Relaxed structures from a DFT study of O on N's site next to interstitial H in BN (F-43m)

They can include metastable forms and reference structures, such as a clean host or a free molecule. Learned potentials proposed many of the starting structures, and made any amorphous part.

A periodic cell (B128HN127O), relaxed in DD-r2SCAN (22.4% exact exchange):
257
Lattice="-7.1836 7.1836 7.1836 7.1836 -7.1836 7.1836 7.1836 7.1836 -7.1836" pbc="T T T"
B 7.183 5.398 -5.398
N 4.493 4.489 -4.489
N 8.085 4.504 -4.504
N 6.286 6.288 -4.492
N 4.49 8.082 -4.489
B 3.593 3.589 -3.589
B 7.189 3.622 -3.621
B 5.39 5.389 -3.596
B 3.594 7.182 -3.591
B 5.386 8.979 -3.592
O 8.179 2.792 -2.792
N 4.491 2.692 -2.692
N 2.694 4.489 -2.692
N 6.301 4.485 -2.7
N 4.493 6.283 -2.694
N 2.695 8.08 -2.692
N 4.488 9.875 -2.695
B 3.575 1.794 -1.793
B 10.777 1.801 -1.801
B 1.793 3.594 -1.793
B 5.388 3.597 -1.794
B 9.008 3.622 -1.802
B 3.591 5.388 -1.794
B 7.188 5.391 -1.801
B 1.796 7.183 -1.795
B 5.389 7.182 -1.797
B 3.592 8.978 -1.797
B 6.887 1.5 -1.499
N 4.432 0.895 -0.894
H 6.249 0.863 -0.862
N 8.137 0.872 -0.872
N 11.67 0.901 -0.901
N 2.686 2.699 -0.896
N 9.871 2.701 -0.914
N 6.259 2.75 -0.872
N 0.896 4.492 -0.896
N 4.486 4.495 -0.898
N 8.087 4.485 -0.914
N 2.693 6.287 -0.897
N 6.288 6.283 -0.901
N 0.897 8.082 -0.897
N 4.491 8.08 -0.899
N 2.692 9.875 -0.899
B 3.574 -0.002 0.002
B 7.192 -0.022 0.022
B 10.774 0 0
B 1.792 1.798 0.002
B 5.365 1.806 0.022
B 8.984 1.795 -0.001
B -0.002 3.593 0.001
B 3.585 3.595 0.004
B 7.181 3.597 -0.001
B 1.794 5.391 0.002
B 5.387 5.388 0
B 0 7.186 0.002
B 3.593 7.183 -0.002
B 1.796 8.979 -0.003
B 3.591 10.773 -0.004
B 1.792 12.571 -0.004
N 0.895 -0.894 0.894
N 4.487 -0.899 0.9
N 8.087 -0.917 0.918
N 11.673 -0.897 0.898
N 2.683 0.899 0.905
N 9.882 0.899 0.902
N 0.894 2.696 0.9
N 4.47 2.7 0.918
N 8.079 2.692 0.896
N 11.669 2.694 0.894
N 2.689 4.494 0.9
N 6.285 4.495 0.902
N 9.876 4.489 0.894
N 0.897 6.291 0.901
N 4.489 6.287 0.898
N 8.081 6.283 0.894
N -0.896 8.085 0.901
N 2.696 8.083 0.896
N 0.9 9.88 0.895
N 6.281 0.895 0.955
B 3.594 -1.793 1.793
B 7.185 -1.805 1.806
B 10.776 -1.797 1.797
B 1.792 0.004 1.797
B 5.385 -0.002 1.813
B 8.981 -0.004 1.802
B 12.57 0.002 1.795
B -0.003 1.797 1.795
B 3.581 1.798 1.806
B 7.18 1.794 1.812
B 10.774 1.795 1.796
B 1.792 3.594 1.799
B 5.383 3.595 1.802
B 8.976 3.589 1.794
B -0.002 5.388 1.796
B 3.59 5.39 1.797
B 7.181 5.388 1.796
B -1.797 7.184 1.796
B 1.8 7.187 1.796
B 5.389 7.183 1.794
B 0.004 8.985 1.794
B 3.601 8.98 1.786
B -1.793 10.78 1.796
B 1.801 10.782 1.783
N 4.493 -2.692 2.693
N 8.083 -2.7 2.701
N 2.694 -0.894 2.693
N 6.286 -0.904 2.704
N 9.881 -0.9 2.698
N 0.894 0.9 2.695
N 4.482 0.899 2.704
N 8.086 0.897 2.701
N -0.901 2.693 2.692
N 2.687 2.696 2.701
N 6.283 2.699 2.701
N 9.876 2.693 2.693
N 0.895 4.491 2.695
N 4.487 4.494 2.698
N 8.079 4.489 2.693
N -0.898 6.283 2.689
N 2.692 6.29 2.695
N 6.284 6.287 2.694
N 0.904 8.098 2.699
N 4.491 8.083 2.691
N -0.882 9.885 2.699
N 2.707 9.882 2.68
B 3.604 -3.586 3.586
B 7.185 -3.595 3.595
B 1.801 -1.783 3.586
B 5.391 -1.796 3.595
B 8.981 -1.798 3.595
B -0.001 0.004 3.591
B 3.591 0.004 3.595
B 7.185 -0.002 3.596
B 1.792 1.798 3.595
B 5.385 1.798 3.596
B 8.98 1.794 3.594
B -0.003 3.591 3.591
B 3.588 3.594 3.595
B 7.181 3.594 3.594
B 10.772 3.589 3.59
B -1.801 5.383 3.59
B 1.792 5.39 3.595
B 5.385 5.391 3.593
B 8.976 5.385 3.59
B -0.002 7.186 3.587
B 3.592 7.187 3.587
B 7.182 7.183 3.591
B -1.795 8.979 3.587
B 1.825 8.987 3.562
N -0.925 8.056 4.434
N 4.492 -4.487 4.487
N 8.08 -4.491 4.491
N 2.707 -2.679 4.486
N 6.286 -2.695 4.493
N 0.9 -0.894 4.487
N 4.493 -0.894 4.492
N 8.082 -0.899 4.493
N -0.899 0.898 4.49
N 2.692 0.9 4.493
N 6.286 0.899 4.492
N 0.896 2.694 4.491
N 4.488 2.696 4.493
N 8.079 2.693 4.491
N -0.901 4.483 4.485
N 2.692 4.491 4.492
N 6.283 4.492 4.491
N 9.87 4.484 4.488
N -2.714 6.267 4.484
N 0.895 6.288 4.492
N 4.486 6.291 4.49
N 8.078 6.285 4.488
N 2.688 8.098 4.483
B 7.183 -5.387 5.388
B 5.39 -3.59 5.389
B 3.601 -1.785 5.388
B 7.184 -1.795 5.39
B 1.796 0.004 5.388
B 5.39 0.003 5.39
B -0.001 1.796 5.388
B 3.592 1.797 5.39
B 7.183 1.796 5.388
B -1.799 3.589 5.386
B 1.796 3.591 5.39
B 5.386 3.593 5.389
B 8.976 3.589 5.386
B -3.602 5.378 5.386
B -0.003 5.373 5.39
B 3.591 5.388 5.389
B 7.18 5.389 5.387
B -1.819 7.162 5.379
B 1.8 7.186 5.389
B 5.385 7.186 5.387
N 8.079 -6.285 6.285
N 6.285 -4.489 6.286
N 4.491 -2.691 6.285
N 2.696 -0.895 6.285
N 6.286 -0.896 6.288
N 0.897 0.898 6.286
N 4.491 0.9 6.288
N -0.898 2.692 6.285
N 2.695 2.693 6.288
N 6.285 2.695 6.286
N -2.702 4.481 6.285
N 0.902 4.483 6.288
N 4.49 4.49 6.286
N 8.078 4.489 6.285
N -0.902 6.23 6.29
N -4.5 6.279 6.285
N 2.698 6.283 6.285
N 6.283 6.288 6.285
B 7.181 -7.18 7.181
B 5.385 -5.386 7.182
B 3.592 -3.587 7.18
B 1.8 -1.795 7.18
B 5.389 -1.794 7.185
B 0 -0.001 7.182
B 3.593 0.002 7.185
B -1.794 1.795 7.181
B 1.796 1.796 7.184
B 5.389 1.798 7.185
B 0.001 3.589 7.186
B 3.594 3.591 7.186
B 7.182 3.593 7.18
B -1.799 5.371 7.186
B 1.798 5.383 7.188
B 5.386 5.39 7.182
N 6.283 -6.284 8.08
N 6.284 -2.694 8.081
N 4.489 -0.897 8.081
N -0.897 0.896 8.08
N 2.693 0.898 8.081
N -2.691 2.692 8.078
N 0.899 2.691 8.083
N 4.493 2.694 8.085
N -4.49 4.491 8.078
N -0.898 4.481 8.089
N 2.697 4.487 8.084
N 6.286 4.493 8.08
B 5.385 -3.592 8.977
B 3.59 -1.797 8.978
B 1.794 -0.002 8.977
B 0 1.794 8.979
B 3.591 1.795 8.98
B -1.793 3.589 8.98
B 1.797 3.589 8.983
N 4.487 -2.697 9.874
N 2.689 -0.9 9.874
N 0.896 0.896 9.875
N 4.486 0.899 9.873
N -0.897 2.691 9.879
N 2.694 2.693 9.879
B 3.585 -0.004 10.773
B -1.793 1.796 10.774
B 1.793 1.794 10.774
N -0.899 0.898 11.673
N 2.686 0.896 11.669
B 1.792 -0.002 12.57

A periodic cell (B128HN127O, charge +2), relaxed in r2SCAN:
257
Lattice="-7.2192 7.2192 7.2192 7.2192 -7.2192 7.2192 7.2192 7.2192 -7.2192" pbc="T T T"
N 6.323 6.309 -4.519
N 4.514 8.118 -4.513
B 7.22 3.602 -3.602
B 5.418 5.409 -3.614
B 5.419 9.017 -3.614
N 2.71 4.509 -2.708
N 6.321 4.506 -2.714
N 4.516 6.313 -2.711
N 6.319 8.118 -2.709
N 4.505 9.926 -2.697
B 3.605 1.804 -1.803
B 7.215 1.802 -1.798
B 10.825 1.806 -1.802
B 1.806 3.607 -1.803
B 5.414 3.606 -1.805
B 9.023 3.609 -1.797
B 3.614 5.407 -1.81
B 7.221 5.411 -1.806
B 5.421 7.212 -1.812
B 3.621 8.991 -1.838
N 2.544 9.804 -1.017
N 4.509 0.9 -0.9
N 8.122 0.905 -0.902
N 2.706 2.706 -0.903
N 6.315 2.706 -0.903
N 9.925 2.707 -0.902
N 0.902 4.51 -0.9
N 4.512 4.51 -0.906
N 8.121 4.511 -0.903
N 2.706 6.313 -0.906
N 6.316 6.316 -0.907
N 4.507 8.128 -0.902
H 2.75 10.506 -0.34
B 1.775 8.905 -0.057
B 3.61 0.012 0.004
B 7.229 0.01 0.005
B 10.827 0.002 -0.003
B 1.802 1.807 -0.001
B 5.413 1.808 0.001
B 9.024 1.807 0.001
B 12.631 1.805 -0.001
B -0.002 3.607 0.002
B 3.608 3.608 -0.002
B 7.217 3.61 0
B 10.827 3.608 0.003
B 1.803 5.405 0
B 5.414 5.412 -0.005
B 9.023 5.414 0.001
B 3.613 7.207 -0.01
N 4.524 -0.888 0.916
N 8.127 -0.899 0.904
N 2.707 0.902 0.903
N 6.319 0.907 0.904
N 9.928 0.902 0.902
N 13.537 0.899 0.9
N 0.901 2.705 0.903
N 4.508 2.708 0.899
N 8.12 2.708 0.902
N 11.73 2.705 0.903
N -0.907 4.507 0.906
N 2.704 4.511 0.901
N 6.312 4.514 0.898
N 9.924 4.511 0.904
N 0.895 6.31 0.905
N 4.506 6.321 0.897
N 8.119 6.318 0.901
N -0.904 8.121 0.909
N 2.69 8.13 0.889
O 0.908 9.919 0.889
N -0.896 11.721 0.896
B 7.239 -1.794 1.817
B 1.807 0.008 1.805
B 5.427 0.019 1.818
B 9.029 -0.001 1.802
B 12.636 -0.002 1.8
B 0 1.803 1.803
B 3.608 1.81 1.805
B 7.217 1.809 1.8
B 10.83 1.802 1.802
B 1.802 3.607 1.804
B 5.406 3.612 1.797
B 9.02 3.61 1.801
B -0.007 5.403 1.81
B 3.604 5.413 1.8
B 7.213 5.417 1.798
B 1.793 7.204 1.806
B 5.411 7.221 1.798
B 3.603 9.028 1.81
B 0.003 12.636 1.797
B 3.647 -1.75 1.859
B -0.062 8.962 1.862
B 1.858 10.866 1.866
N 4.527 -2.695 2.726
N 8.128 -2.707 2.712
N 2.713 -0.894 2.717
N 6.323 -0.896 2.715
N 9.93 -0.907 2.703
N 0.904 0.899 2.705
N 4.512 0.908 2.711
N 8.12 0.9 2.702
N -0.905 2.703 2.71
N 2.706 2.708 2.707
N 6.304 2.71 2.696
N 9.923 2.704 2.707
N -2.713 4.506 2.713
N 0.898 4.509 2.709
N 4.505 4.516 2.702
N 8.113 4.513 2.703
N -0.91 6.31 2.714
N 2.699 6.321 2.702
N 6.309 6.322 2.702
N -2.713 8.115 2.713
N 0.894 8.124 2.703
N 4.502 8.131 2.697
N -0.898 9.919 2.701
N 2.703 9.929 2.703
N -2.703 11.726 2.703
N 0.913 11.72 2.694
B 3.621 -3.6 3.632
B 7.232 -3.606 3.622
B 1.814 -1.798 3.623
B 5.43 -1.792 3.631
B 9.03 -1.81 3.608
B 0.004 -0.003 3.606
B 3.616 0.014 3.623
B 7.222 0.001 3.61
B 10.833 -0.012 3.598
B 1.806 1.806 3.609
B 5.408 1.811 3.607
B 9.016 1.796 3.588
B 0 3.604 3.61
B 3.604 3.613 3.606
B 7.193 3.612 3.583
B 10.823 3.604 3.606
B -1.813 5.404 3.615
B 1.8 5.411 3.609
B 5.403 5.421 3.601
B 9.013 5.416 3.602
B -0.014 7.205 3.622
B 3.602 7.221 3.606
B 7.212 7.223 3.604
B -1.819 9.012 3.621
B 1.796 9.021 3.623
B -3.61 10.825 3.609
N 4.51 -4.51 4.512
N 8.123 -4.512 4.515
N 2.709 -2.706 4.515
N 6.321 -2.706 4.52
N 0.905 -0.906 4.509
N 4.514 -0.898 4.52
N 8.121 -0.908 4.511
N 2.709 0.905 4.516
N 6.308 0.901 4.512
N 9.922 0.889 4.5
N 0.903 2.705 4.512
N 4.509 2.711 4.512
N 8.08 2.699 4.474
N -0.907 4.507 4.519
N 2.703 4.514 4.51
N 6.307 4.516 4.505
N 9.913 4.497 4.519
N -2.716 6.306 4.522
N 0.898 6.316 4.513
N 4.505 6.322 4.506
N 8.115 6.316 4.511
N -0.908 8.116 4.516
N 2.701 8.125 4.508
N 6.311 8.124 4.508
N -2.708 9.922 4.511
N 0.901 9.924 4.512
B 8.947 3.594 5.334
B 7.216 -5.412 5.414
B 5.416 -3.609 5.422
B 3.612 -1.802 5.424
B 7.22 -1.81 5.42
B 1.808 0 5.417
B 5.41 -0.001 5.421
B 9.023 -0.027 5.399
B 0.009 1.799 5.41
B 3.607 1.808 5.417
B 7.194 1.796 5.396
B -1.787 3.596 5.416
B 1.805 3.609 5.413
B 5.398 3.619 5.402
B -3.626 5.419 5.418
B 0.003 5.411 5.417
B 3.602 5.419 5.409
B 7.2 5.428 5.397
B -1.811 7.218 5.42
B 1.802 7.219 5.417
B 5.406 7.225 5.409
N 6.315 -4.513 6.317
N 4.509 -2.71 6.32
N 2.708 -0.902 6.319
N 6.307 -0.911 6.323
N 0.904 0.901 6.315
N 4.512 0.904 6.323
N 8.082 0.867 6.314
N -0.896 2.706 6.318
N 2.707 2.708 6.317
N 6.316 2.707 6.32
N -2.684 4.526 6.34
N 0.904 4.512 6.318
N 4.508 4.514 6.313
N 8.116 4.497 6.315
N -4.515 6.313 6.321
N -0.894 6.325 6.322
N 2.705 6.318 6.315
N 6.312 6.318 6.312
N 4.509 8.123 6.314
B 7.215 -7.214 7.213
B 5.408 -1.813 7.225
B 0.002 -0.002 7.215
B 3.606 -0.001 7.224
B 7.198 -0.031 7.223
B -1.783 1.801 7.208
B 1.806 1.803 7.219
B 5.4 1.804 7.224
B 0.015 3.61 7.221
B 3.604 3.611 7.217
B 7.16 3.655 7.165
B -5.418 5.435 7.206
B 1.808 5.416 7.219
B 5.402 5.423 7.209
B -1.754 5.461 7.243
B -3.317 3.842 7.459
N 4.508 -0.906 8.127
N -0.904 0.907 8.118
N 2.705 0.901 8.124
N -2.68 2.724 8.14
N 0.904 2.707 8.123
N 4.509 2.705 8.123
N -4.485 4.519 8.141
N -0.883 4.524 8.136
N 2.708 4.511 8.12
N -6.311 6.31 8.117
N 4.513 6.314 8.118
B 5.411 -3.615 9.026
B 3.603 -1.81 9.027
B 1.801 -0.002 9.023
B 5.398 -0.015 9.036
B 0.007 1.804 9.023
B 3.602 1.801 9.027
B 1.809 3.609 9.025
B 5.404 3.604 9.021
B 3.61 5.411 9.02
B -1.75 3.632 9.074
N 2.701 -0.907 9.93
N 0.9 0.902 9.926
N -0.891 2.71 9.938
N 2.707 2.705 9.927
B 3.599 -0.006 10.833
B -1.806 1.807 10.832
B 1.803 1.804 10.829
N 2.703 0.899 11.733
B 1.796 0.006 12.629
N 0.899 0.901 13.535

A periodic cell (B128HN127O), relaxed in r2SCAN:
257
Lattice="-7.2192 7.2192 7.2192 7.2192 -7.2192 7.2192 7.2192 7.2192 -7.2192" pbc="T T T"
B 7.218 5.425 -5.425
N 4.515 4.512 -4.511
N 8.125 4.527 -4.526
N 6.317 6.32 -4.515
N 4.512 8.122 -4.512
B 3.611 3.607 -3.606
B 7.224 3.641 -3.64
B 5.417 5.416 -3.614
B 3.611 7.218 -3.609
B 5.413 9.024 -3.61
O 8.217 2.804 -2.804
N 4.513 2.705 -2.705
N 2.708 4.511 -2.705
N 6.332 4.507 -2.714
N 4.516 6.314 -2.707
N 2.709 8.12 -2.706
N 4.51 9.924 -2.709
B 3.593 1.803 -1.802
B 10.831 1.81 -1.81
B 1.802 3.611 -1.802
B 5.415 3.615 -1.803
B 9.054 3.641 -1.81
B 3.608 5.414 -1.803
B 7.224 5.417 -1.81
B 1.805 7.219 -1.804
B 5.416 7.218 -1.806
B 3.609 9.022 -1.806
B 6.923 1.51 -1.509
N 4.453 0.899 -0.898
H 6.28 0.867 -0.867
N 8.178 0.877 -0.876
N 11.727 0.906 -0.905
N 2.699 2.712 -0.9
N 9.92 2.715 -0.919
N 6.29 2.764 -0.876
N 0.9 4.515 -0.9
N 4.508 4.517 -0.903
N 8.128 4.507 -0.919
N 2.706 6.318 -0.902
N 6.319 6.314 -0.905
N 0.902 8.122 -0.902
N 4.513 8.12 -0.904
N 2.705 9.924 -0.904
B 3.591 -0.002 0.002
B 7.228 -0.022 0.022
B 10.828 0 0
B 1.8 1.807 0.002
B 5.391 1.814 0.022
B 9.028 1.804 -0.002
B -0.002 3.611 0.001
B 3.603 3.612 0.004
B 7.217 3.615 -0.002
B 1.803 5.417 0.002
B 5.413 5.414 0
B 0 7.222 0.002
B 3.61 7.219 -0.002
B 1.805 9.024 -0.003
B 3.608 10.826 -0.004
B 1.801 12.634 -0.004
N 0.899 -0.898 0.899
N 4.51 -0.903 0.904
N 8.127 -0.922 0.922
N 11.731 -0.902 0.902
N 2.697 0.903 0.91
N 9.931 0.903 0.906
N 0.899 2.709 0.904
N 4.492 2.713 0.922
N 8.119 2.705 0.9
N 11.727 2.708 0.898
N 2.703 4.516 0.905
N 6.316 4.517 0.906
N 9.925 4.512 0.899
N 0.902 6.322 0.906
N 4.511 6.318 0.902
N 8.121 6.314 0.898
N -0.9 8.125 0.905
N 2.709 8.123 0.9
N 0.904 9.929 0.899
N 6.312 0.899 0.96
B 3.612 -1.802 1.802
B 7.22 -1.814 1.815
B 10.829 -1.805 1.806
B 1.801 0.004 1.805
B 5.412 -0.002 1.822
B 9.026 -0.004 1.811
B 12.632 0.002 1.803
B -0.003 1.806 1.804
B 3.599 1.807 1.815
B 7.216 1.803 1.821
B 10.828 1.804 1.805
B 1.801 3.612 1.808
B 5.409 3.612 1.811
B 9.02 3.607 1.803
B -0.002 5.415 1.805
B 3.608 5.416 1.806
B 7.217 5.414 1.805
B -1.806 7.219 1.805
B 1.809 7.223 1.804
B 5.415 7.219 1.803
B 0.004 9.03 1.802
B 3.619 9.024 1.795
B -1.802 10.834 1.804
B 1.81 10.835 1.792
N 4.515 -2.706 2.706
N 8.123 -2.713 2.714
N 2.707 -0.898 2.706
N 6.317 -0.909 2.717
N 9.93 -0.904 2.711
N 0.898 0.904 2.709
N 4.504 0.903 2.717
N 8.126 0.901 2.715
N -0.905 2.706 2.705
N 2.7 2.709 2.714
N 6.314 2.712 2.715
N 9.924 2.706 2.706
N 0.9 4.514 2.709
N 4.509 4.516 2.711
N 8.119 4.511 2.706
N -0.903 6.314 2.702
N 2.706 6.321 2.708
N 6.316 6.318 2.707
N 0.908 8.139 2.713
N 4.514 8.123 2.705
N -0.887 9.934 2.713
N 2.721 9.931 2.693
B 3.622 -3.603 3.604
B 7.22 -3.613 3.613
B 1.81 -1.791 3.604
B 5.418 -1.805 3.613
B 9.025 -1.807 3.613
B -0.001 0.004 3.608
B 3.608 0.004 3.613
B 7.22 -0.002 3.613
B 1.801 1.807 3.613
B 5.411 1.807 3.613
B 9.024 1.803 3.611
B -0.003 3.608 3.609
B 3.606 3.612 3.613
B 7.216 3.611 3.611
B 10.825 3.607 3.608
B -1.81 5.409 3.607
B 1.801 5.417 3.613
B 5.412 5.417 3.61
B 9.02 5.412 3.608
B -0.003 7.221 3.605
B 3.61 7.223 3.605
B 7.218 7.219 3.609
B -1.804 9.023 3.605
B 1.835 9.03 3.579
N 4.515 -4.509 4.51
N 8.12 -4.513 4.514
N 2.721 -2.693 4.508
N 6.317 -2.708 4.515
N 0.904 -0.899 4.51
N 4.515 -0.898 4.514
N 8.122 -0.903 4.515
N -0.903 0.902 4.512
N 2.705 0.904 4.515
N 6.317 0.903 4.514
N 0.9 2.707 4.514
N 4.51 2.709 4.515
N 8.119 2.706 4.513
N -0.905 4.505 4.507
N 2.705 4.514 4.514
N 6.314 4.515 4.513
N 9.919 4.506 4.51
N -2.728 6.298 4.506
N 0.899 6.319 4.514
N 4.508 6.322 4.512
N 8.118 6.316 4.51
N -0.929 8.096 4.455
N 2.701 8.139 4.505
B 7.218 -5.414 5.415
B 5.417 -3.608 5.415
B 3.619 -1.794 5.415
B 7.22 -1.804 5.417
B 1.805 0.004 5.415
B 5.416 0.003 5.416
B -0.001 1.805 5.415
B 3.609 1.806 5.417
B 7.218 1.805 5.414
B -1.808 3.606 5.413
B 1.805 3.608 5.417
B 5.413 3.611 5.415
B 9.02 3.607 5.413
B -3.62 5.405 5.413
B -0.004 5.399 5.417
B 3.608 5.414 5.416
B 7.216 5.415 5.413
B -1.828 7.197 5.405
B 1.809 7.221 5.416
B 5.412 7.222 5.413
N 8.119 -6.316 6.316
N 6.316 -4.511 6.317
N 4.514 -2.704 6.316
N 2.709 -0.9 6.316
N 6.317 -0.9 6.319
N 0.902 0.902 6.317
N 4.513 0.904 6.319
N -0.903 2.706 6.316
N 2.709 2.706 6.319
N 6.316 2.708 6.317
N -2.715 4.503 6.316
N 0.906 4.505 6.319
N 4.512 4.512 6.317
N 8.118 4.511 6.316
N -4.523 6.31 6.316
N -0.907 6.259 6.321
N 2.711 6.314 6.316
N 6.314 6.319 6.316
B 7.217 -7.216 7.217
B 5.412 -5.413 7.217
B 3.61 -3.604 7.216
B 1.809 -1.804 7.216
B 5.415 -1.803 7.22
B 0 -0.001 7.217
B 3.61 0.002 7.22
B -1.803 1.803 7.217
B 1.805 1.804 7.22
B 5.416 1.807 7.221
B 0.001 3.606 7.222
B 3.611 3.609 7.221
B 7.218 3.611 7.216
B -1.808 5.397 7.221
B 1.806 5.409 7.224
B 5.413 5.416 7.218
N 6.314 -6.315 8.12
N 6.316 -2.707 8.121
N 4.511 -0.902 8.121
N -0.902 0.901 8.12
N 2.706 0.902 8.121
N -2.704 2.705 8.118
N 0.903 2.705 8.123
N 4.516 2.708 8.125
N -4.512 4.513 8.118
N -0.903 4.503 8.129
N 2.71 4.509 8.124
N 6.317 4.515 8.119
B 5.412 -3.61 9.022
B 3.608 -1.805 9.023
B 1.803 -0.002 9.022
B 0 1.803 9.024
B 3.608 1.804 9.025
B -1.802 3.607 9.025
B 1.806 3.607 9.027
N 4.509 -2.71 9.923
N 2.703 -0.904 9.923
N 0.9 0.901 9.924
N 4.508 0.903 9.921
N -0.902 2.704 9.928
N 2.708 2.706 9.928
B 3.603 -0.004 10.827
B -1.802 1.805 10.828
B 1.802 1.803 10.828
N -0.904 0.903 11.731
N 2.699 0.901 11.726
B 1.8 -0.002 12.632
